Relaxed structures: P42/nmc ZrO2(100) on Pna21 ZnGeN2(010)

3 cells of ZrO2(100) on 2 of ZnGeN2(010), with [001] along [001]; the film is strained by +0.8% and −0.4% in the plane and −0.2% along its normal. The learned potential PET-MAD placed the film on the substrate, for up to three pairs of terminations. DFT then relaxed up to 6 Å on each side of the interface, with the rest of the substrate held and the rest of the film rigid, and the same atoms of each slab alone.

The interface (24 Ge, 48 N, 66 O, 24 Zn and 33 Zr atoms), relaxed in r2SCAN+rVV10:
195
Lattice="5.1819 0 0 0 10.8784 0 0 0 51.2" pbc="T T F"
N 3.163 2.27 6.586
N 3.163 7.709 6.586
N 0.75 0.405 6.868
Zn 5.032 2.155 6.892
N 0.75 5.844 6.868
Zn 5.032 7.594 6.892
Ge 2.498 0.713 7.032
Ge 2.498 6.152 7.032
N 3.332 5.062 8.239
N 3.332 10.502 8.239
Zn 2.579 3.211 8.282
Ge 0.012 5.018 8.337
Zn 2.579 8.65 8.282
Ge 0.012 10.457 8.337
N 0.553 3.254 8.442
N 0.553 8.693 8.442
N 0.553 0.531 9.862
N 0.553 5.97 9.862
Zn 2.589 0.462 10.001
Ge 5.174 2.307 9.961
N 3.313 2.367 10.039
Zn 2.589 5.901 10.001
Ge 5.174 7.746 9.961
N 3.313 7.807 10.039
N 0.731 3.08 11.465
N 0.731 8.519 11.465
Ge 2.591 3.138 11.56
Zn 0.004 4.986 11.553
Ge 2.591 8.577 11.56
Zn 0.004 10.426 11.553
N 3.152 4.909 11.657
N 3.152 10.348 11.657
N 3.152 2.189 13.066
N 3.152 7.628 13.066
Ge 2.591 0.418 13.162
Zn 0.004 2.267 13.169
Ge 2.591 5.857 13.162
Zn 0.004 7.706 13.169
N 0.731 0.36 13.257
N 0.731 5.799 13.257
N 3.322 5.079 14.675
N 3.322 10.518 14.675
Zn 2.595 3.172 14.763
Ge 0 5.021 14.77
Zn 2.595 8.612 14.763
Ge 0 10.46 14.77
N 0.561 3.25 14.867
N 0.561 8.689 14.867
N 0.561 0.53 16.275
N 0.561 5.97 16.275
Zn 2.595 0.453 16.379
Ge 0 2.301 16.372
Zn 2.595 5.892 16.379
Ge 0 7.741 16.372
N 3.322 2.36 16.467
N 3.322 7.799 16.467
N 0.731 3.08 17.885
N 0.731 8.519 17.885
Ge 2.591 3.138 17.98
Zn 0.004 4.986 17.973
Ge 2.591 8.577 17.98
Zn 0.004 10.426 17.973
N 3.152 4.909 18.077
N 3.152 10.348 18.077
N 3.152 2.189 19.485
N 3.152 7.628 19.485
Ge 2.592 0.421 19.584
Zn 5.18 2.276 19.575
Ge 2.599 5.853 19.604
Zn 5.181 7.694 19.564
N 0.732 0.376 19.653
N 0.737 5.8 19.668
N 3.328 5.095 21.141
N 3.313 10.511 21.103
Ge 5.175 10.469 21.139
Zn 2.592 3.182 21.177
Ge 0.01 5.015 21.173
Zn 2.583 8.594 21.174
N 0.548 8.701 21.238
N 0.556 3.245 21.257
N 0.619 6.005 22.643
N 0.579 0.549 22.655
Ge 5.159 7.74 22.733
N 3.317 2.303 22.846
Ge 5.173 2.329 22.789
Zn 2.596 0.448 22.861
N 3.292 7.803 22.898
Zn 2.67 5.855 23.007
Zn 5.034 10.258 24.04
N 0.723 3.156 24.24
N 0.644 8.512 24.248
Ge 2.529 3.108 24.308
Zn 0.1 5.041 24.251
Ge 2.477 8.723 24.324
N 3.316 4.723 24.669
N 3.171 10.439 24.656
O 2.749 7.787 25.768
O 2.984 2.244 25.862
O 0.474 5.68 26.234
Zr 3.999 0.433 26.584
Zr 4.175 3.916 26.575
Zr 4.44 7.444 26.634
O 0.096 2.011 26.766
O 5.099 9.475 26.789
O 3.427 5.718 27.35
O 2.69 0.269 28.084
Zr 1.611 5.678 28.108
O 2.869 3.531 28.257
O 3.025 8.003 28.343
O 0.313 4.045 28.39
O 0.451 7.404 28.414
Zr 1.221 2.134 28.485
Zr 1.253 9.364 28.486
O 0.178 0.307 28.607
O 4.987 2.189 30.148
Zr 3.916 3.986 30.137
O 2.351 5.71 30.053
Zr 3.919 7.515 30.14
O 5.007 9.299 30.141
Zr 3.889 0.298 30.156
O 2.409 1.963 30.198
O 2.393 9.543 30.209
O 4.883 5.739 30.33
O 0.295 0.302 31.951
O 2.881 0.303 31.951
Zr 1.315 2.115 31.951
O 0.295 3.929 31.951
O 2.881 3.929 31.951
Zr 1.315 5.741 31.951
O 0.295 7.555 31.951
O 2.881 7.556 31.951
Zr 1.315 9.367 31.951
Zr 3.914 0.298 33.746
O 2.351 2.107 33.746
O 4.937 2.11 33.745
Zr 3.914 3.924 33.746
O 2.351 5.733 33.746
O 4.937 5.736 33.745
Zr 3.914 7.55 33.746
O 2.351 9.36 33.746
O 4.937 9.362 33.745
O 0.295 0.302 35.541
O 2.881 0.303 35.54
Zr 1.315 2.115 35.54
O 0.295 3.929 35.541
O 2.881 3.929 35.54
Zr 1.315 5.741 35.54
O 0.295 7.555 35.541
O 2.881 7.556 35.54
Zr 1.315 9.367 35.54
Zr 3.914 0.298 37.336
O 2.351 2.107 37.335
O 4.937 2.11 37.335
Zr 3.914 3.924 37.336
O 2.351 5.733 37.335
O 4.937 5.736 37.335
Zr 3.914 7.55 37.336
O 2.351 9.36 37.335
O 4.937 9.362 37.335
O 0.295 0.302 39.13
O 2.881 0.303 39.13
Zr 1.315 2.115 39.13
O 0.295 3.929 39.13
O 2.881 3.929 39.13
Zr 1.315 5.741 39.13
O 0.295 7.555 39.13
O 2.881 7.556 39.13
Zr 1.315 9.367 39.13
Zr 3.972 0.303 40.813
O 4.909 2.115 40.809
Zr 3.972 3.929 40.813
O 4.909 5.742 40.809
Zr 3.972 7.555 40.813
O 4.909 9.368 40.809
O 2.334 2.116 40.963
O 2.334 5.742 40.963
O 2.334 9.368 40.963
O 3.092 0.303 42.732
O 3.092 3.929 42.732
O 3.092 7.555 42.732
O 0.539 0.302 42.759
O 0.539 3.928 42.759
O 0.539 7.554 42.759
Zr 1.728 2.115 43.009
Zr 1.728 5.741 43.009
Zr 1.728 9.367 43.009
Zr 4.367 0.302 44.281
Zr 4.367 3.928 44.281
Zr 4.367 7.554 44.281
O 0.307 2.115 44.608
O 3.046 2.116 44.558
O 0.307 5.741 44.608
O 3.046 5.742 44.558
O 0.307 9.367 44.608
O 3.046 9.369 44.558

The strained slab of P42/nmc ZrO2(100) alone (66 O and 33 Zr atoms), relaxed in r2SCAN+rVV10:
99
Lattice="5.1819 0 0 0 10.8784 0 0 0 32" pbc="T T F"
O 0.307 2.105 6.947
O 0.308 5.731 6.947
O 0.307 9.357 6.947
O 3.041 2.105 6.996
O 3.041 5.731 6.996
O 3.041 9.357 6.996
Zr 4.355 0.292 7.265
Zr 4.355 3.918 7.264
Zr 4.355 7.544 7.264
Zr 1.714 2.105 8.54
Zr 1.714 5.731 8.54
Zr 1.714 9.357 8.54
O 0.513 0.291 8.796
O 3.065 0.292 8.805
O 0.513 3.918 8.796
O 3.065 3.918 8.805
O 0.513 7.544 8.796
O 3.065 7.544 8.805
O 2.338 2.106 10.578
O 2.338 5.732 10.578
O 2.338 9.358 10.578
Zr 3.971 0.29 10.718
O 4.912 2.104 10.724
Zr 3.971 3.916 10.718
O 4.912 5.73 10.724
Zr 3.971 7.542 10.718
O 4.912 9.356 10.724
O 0.291 0.292 12.409
O 2.878 0.293 12.408
Zr 1.312 2.104 12.408
O 0.291 3.918 12.409
O 2.878 3.919 12.408
Zr 1.312 5.73 12.408
O 0.291 7.544 12.409
O 2.878 7.545 12.408
Zr 1.312 9.357 12.408
Zr 3.911 0.287 14.204
O 2.347 2.096 14.203
O 4.934 2.099 14.203
Zr 3.911 3.913 14.204
O 2.347 5.723 14.203
O 4.934 5.725 14.203
Zr 3.911 7.539 14.204
O 2.347 9.349 14.203
O 4.934 9.351 14.203
O 0.291 0.292 15.998
O 2.878 0.293 15.998
Zr 1.312 2.104 15.998
O 0.291 3.918 15.998
O 2.878 3.919 15.998
Zr 1.312 5.73 15.998
O 0.291 7.544 15.998
O 2.878 7.545 15.998
Zr 1.312 9.357 15.998
Zr 3.911 0.287 17.793
O 2.347 2.096 17.793
O 4.934 2.099 17.792
Zr 3.911 3.913 17.793
O 2.347 5.723 17.793
O 4.934 5.725 17.792
Zr 3.911 7.539 17.793
O 2.347 9.349 17.793
O 4.934 9.351 17.792
O 0.291 0.292 19.588
O 2.878 0.293 19.587
Zr 1.312 2.104 19.587
O 0.291 3.918 19.588
O 2.878 3.919 19.587
Zr 1.312 5.73 19.587
O 0.291 7.544 19.588
O 2.878 7.545 19.587
Zr 1.312 9.357 19.587
Zr 3.969 0.292 21.27
O 4.905 2.105 21.267
Zr 3.969 3.918 21.27
O 4.905 5.731 21.267
Zr 3.969 7.544 21.27
O 4.905 9.357 21.267
O 2.33 2.105 21.42
O 2.33 5.731 21.42
O 2.33 9.357 21.42
O 0.536 0.291 23.217
O 3.089 0.292 23.189
O 0.536 3.917 23.217
O 3.089 3.918 23.189
O 0.536 7.543 23.217
O 3.089 7.544 23.189
Zr 1.724 2.104 23.467
Zr 1.724 5.73 23.467
Zr 1.724 9.356 23.467
Zr 4.364 0.291 24.738
Zr 4.364 3.918 24.738
Zr 4.364 7.544 24.738
O 3.043 2.106 25.016
O 3.043 5.732 25.016
O 3.043 9.358 25.016
O 0.303 2.104 25.066
O 0.303 5.73 25.066
O 0.303 9.356 25.066

The interface (24 Ge, 48 N, 66 O, 24 Zn and 33 Zr atoms), relaxed in r2SCAN+rVV10:
195
Lattice="5.1819 0 0 0 10.8784 0 0 0 51.2" pbc="T T F"
N 0.705 3.039 6.659
N 0.705 8.478 6.659
N 3.161 4.91 6.911
N 3.161 10.349 6.911
Zn 5.066 4.74 6.978
Zn 5.066 10.179 6.978
Ge 2.374 3.295 7.067
Ge 2.374 8.735 7.067
N 3.169 2.18 8.283
Zn 5.179 2.222 8.338
N 3.169 7.619 8.283
Zn 5.179 7.662 8.338
Ge 2.58 0.425 8.388
Ge 2.58 5.865 8.388
N 0.723 0.347 8.493
N 0.723 5.786 8.493
N 3.314 5.092 9.917
N 3.314 10.531 9.917
Zn 2.585 3.19 10.045
Ge 5.177 5.018 10.024
Zn 2.585 8.63 10.045
Ge 5.177 10.457 10.024
N 0.551 3.241 10.097
N 0.551 8.68 10.097
N 0.561 0.53 11.515
N 0.561 5.97 11.515
Zn 2.595 0.453 11.619
Ge 0 2.301 11.612
Zn 2.595 5.892 11.619
Ge 0 7.741 11.612
N 3.322 2.36 11.707
N 3.322 7.799 11.707
N 0.731 3.08 13.125
N 0.731 8.519 13.125
Ge 2.591 3.138 13.22
Zn 0.004 4.986 13.213
Ge 2.591 8.577 13.22
Zn 0.004 10.426 13.213
N 3.152 4.909 13.317
N 3.152 10.348 13.317
N 3.152 2.189 14.725
N 3.152 7.628 14.725
Ge 2.591 0.418 14.822
Zn 0.004 2.267 14.829
Ge 2.591 5.857 14.822
Zn 0.004 7.706 14.829
N 0.731 0.36 14.917
N 0.731 5.799 14.917
N 3.322 5.079 16.335
N 3.322 10.518 16.335
Zn 2.595 3.172 16.423
Ge 0 5.021 16.43
Zn 2.595 8.612 16.423
Ge 0 10.46 16.43
N 0.561 3.25 16.527
N 0.561 8.689 16.527
N 0.561 0.53 17.935
N 0.561 5.97 17.935
Zn 2.595 0.453 18.039
Ge 0 2.301 18.032
Zn 2.595 5.892 18.039
Ge 0 7.741 18.032
N 3.322 2.36 18.127
N 3.322 7.799 18.127
N 0.731 3.08 19.545
N 0.731 8.519 19.545
Ge 2.59 3.13 19.641
Zn 5.181 4.975 19.607
Zn 0 10.423 19.642
N 3.157 4.9 19.706
Ge 2.592 8.576 19.655
N 3.144 10.35 19.779
N 3.15 2.169 21.142
Zn 5.175 2.261 21.22
Ge 2.594 5.867 21.196
N 3.149 7.646 21.167
Zn 0.004 7.674 21.214
Ge 2.571 0.408 21.291
N 0.738 5.779 21.275
N 0.707 0.365 21.367
N 3.344 5.054 22.662
Zn 2.625 3.209 22.819
Ge 0.007 5.005 22.802
N 0.619 3.227 22.906
N 0.58 8.716 22.889
Ge 5.145 10.45 22.86
N 3.267 10.575 22.893
Zn 2.61 8.599 22.982
N 0.584 5.972 24.22
Ge 5.164 2.246 24.334
Zn 2.494 5.827 24.288
Ge 5.174 7.669 24.263
N 0.436 0.422 24.45
Zn 2.423 0.901 24.528
N 3.401 2.66 24.558
N 3.369 7.608 24.568
O 0.306 8.449 25.939
O 0.556 2.624 25.992
O 2.611 5.186 26.285
Zr 4.36 10.312 26.299
Zr 3.875 3.455 26.543
O 3.022 0.944 26.593
Zr 3.8 6.974 26.643
O 4.998 5.204 26.83
O 3.047 8.955 26.948
O 0.096 10.608 27.993
Zr 1.317 5.046 28.077
O 2.57 3.337 28.186
Zr 1.601 1.477 28.346
O 5.168 3.123 28.341
O 2.486 6.824 28.306
O 5.101 7.276 28.309
Zr 1.571 8.735 28.413
O 2.423 10.582 28.831
O 0.492 5.172 30.012
O 0.464 1.369 30.094
O 3.057 1.617 30.073
Zr 4.133 3.362 30.103
Zr 4.107 6.894 30.101
O 3.039 8.661 30.097
O 0.432 8.918 30.139
Zr 4.093 10.576 30.096
O 3.102 5.111 30.168
Zr 1.53 1.513 31.885
O 2.55 3.327 31.885
O 5.146 3.328 31.885
Zr 1.53 5.139 31.885
O 2.55 6.953 31.885
O 5.146 6.954 31.885
Zr 1.53 8.765 31.885
O 2.55 10.579 31.885
O 5.146 10.58 31.885
O 0.495 1.505 33.68
O 3.09 1.508 33.679
Zr 4.113 3.322 33.68
O 0.495 5.131 33.68
O 3.09 5.134 33.679
Zr 4.113 6.948 33.68
O 0.495 8.758 33.68
O 3.09 8.76 33.679
Zr 4.113 10.574 33.68
Zr 1.53 1.513 35.474
O 2.55 3.327 35.475
O 5.146 3.328 35.474
Zr 1.53 5.139 35.474
O 2.55 6.953 35.475
O 5.146 6.954 35.474
Zr 1.53 8.765 35.474
O 2.55 10.579 35.475
O 5.146 10.58 35.474
O 0.495 1.505 37.269
O 3.09 1.508 37.269
Zr 4.113 3.322 37.27
O 0.495 5.131 37.269
O 3.09 5.134 37.269
Zr 4.113 6.948 37.27
O 0.495 8.758 37.269
O 3.09 8.76 37.269
Zr 4.113 10.574 37.27
Zr 1.53 1.513 39.064
O 2.55 3.327 39.064
O 5.146 3.328 39.064
Zr 1.53 5.139 39.064
O 2.55 6.953 39.064
O 5.146 6.954 39.064
Zr 1.53 8.765 39.064
O 2.55 10.579 39.064
O 5.146 10.58 39.064
O 3.118 1.514 40.743
Zr 4.055 3.327 40.747
O 3.118 5.14 40.743
Zr 4.055 6.953 40.747
O 3.118 8.766 40.743
Zr 4.055 10.579 40.747
O 0.512 1.514 40.897
O 0.512 5.14 40.897
O 0.512 8.766 40.897
O 2.306 3.326 42.693
O 4.935 3.327 42.666
O 2.306 6.952 42.693
O 4.935 6.953 42.666
O 2.306 10.578 42.693
O 4.935 10.579 42.666
Zr 1.117 1.513 42.943
Zr 1.117 5.139 42.943
Zr 1.117 8.765 42.943
Zr 3.66 3.326 44.215
Zr 3.66 6.953 44.215
Zr 3.66 10.579 44.215
O 2.538 1.513 44.542
O 4.981 1.514 44.492
O 2.538 5.139 44.542
O 4.981 5.141 44.492
O 2.538 8.765 44.542
O 4.981 8.767 44.492
